Relaxed structures: AlAs/AlAs0.625Sb0.375 on AlAs0.8125Sb0.1875(001)

Each layer is strained to the substrate's lattice, and an alloy is one quasirandom cell.

A superlattice of the two layers (Al48As41Sb7), relaxed in r2SCAN:
96
Lattice="8.1445 0 0 0 8.1445 0 0 0 34.5263" pbc="T T T"
Al 0 0.005 0.631
Al 0 4.066 0.646
Al 4.072 0.087 0.701
Al 4.072 3.983 0.717
As 2.018 0.014 2.073
As 6.126 0.014 2.073
As 2.018 4.055 2.084
As 6.127 4.055 2.084
Al 2.015 2.032 3.499
Al 6.13 2.032 3.499
Al 2.036 6.109 3.468
Al 6.109 6.109 3.468
As 0 2.034 4.917
As 4.072 2.034 4.878
As 0 6.108 4.877
As 4.072 6.108 4.873
Al 0 4.079 6.296
Al 4.072 4.072 6.283
Al 0 8.135 6.298
Al 4.072 8.143 6.285
As 2.039 4.074 7.694
As 6.105 4.074 7.694
As 2.039 8.141 7.694
As 6.105 8.141 7.694
Al 2.037 2.034 9.096
Al 6.108 2.034 9.096
Al 2.038 6.108 9.1
Al 6.107 6.108 9.1
As 0 2.033 10.501
As 4.072 2.034 10.501
As 0 6.109 10.502
As 4.072 6.109 10.5
Al 0 4.071 11.904
Al 4.072 4.074 11.9
Al 0 8.143 11.91
Al 4.072 8.141 11.906
As 2.039 4.074 13.304
As 6.105 4.074 13.304
As 2.039 8.14 13.314
As 6.105 8.14 13.314
Al 2.046 2.04 14.705
Al 6.098 2.04 14.705
Al 2.037 6.102 14.72
Al 6.108 6.102 14.72
As 0 2.044 16.086
As 4.072 2.044 16.127
As 0 6.097 16.125
As 4.072 6.098 16.131
Al 0 0.02 17.485
Al 4.072 -0.001 17.518
Al 0 4.049 17.523
Al 4.072 4.071 17.553
As 2.02 0.017 18.897
As 6.124 0.017 18.897
As 2.021 4.054 18.952
As 6.124 4.054 18.952
Al 1.952 6.134 20.297
Al 6.193 6.134 20.297
Al 2.029 2.007 20.363
Al 6.115 2.007 20.363
As 0 1.995 21.777
As 4.072 1.971 21.773
Sb 4.072 6.145 21.84
As 0 6.162 21.784
Al 0 4.076 23.099
Al 4.072 3.927 23.225
Al 0 0.016 23.285
Al 4.072 0.12 23.409
As 1.997 0.055 24.774
As 6.148 0.055 24.774
Sb 1.994 4.038 24.788
Sb 6.15 4.038 24.788
Al 2.035 6.228 26.236
Al 6.109 6.228 26.236
Al 1.918 1.936 26.364
Al 6.227 1.936 26.364
As 0 1.989 27.889
Sb 4.072 2 27.878
Sb 0 6.137 27.877
Sb 4.072 6.148 27.884
Al 0 0.101 29.442
Al 0 3.955 29.367
Al 4.072 4.066 29.486
Al 4.072 0.007 29.564
As 1.994 4.032 30.844
As 6.151 4.032 30.844
As 1.994 0.037 30.899
As 6.151 0.037 30.899
Al 1.912 6.095 32.218
Al 6.232 6.095 32.218
Al 2.026 2.047 32.338
Al 6.118 2.047 32.338
As 4.072 2.043 33.743
Sb 4.072 6.098 33.701
As 0 2.044 33.756
As 0 6.099 33.753
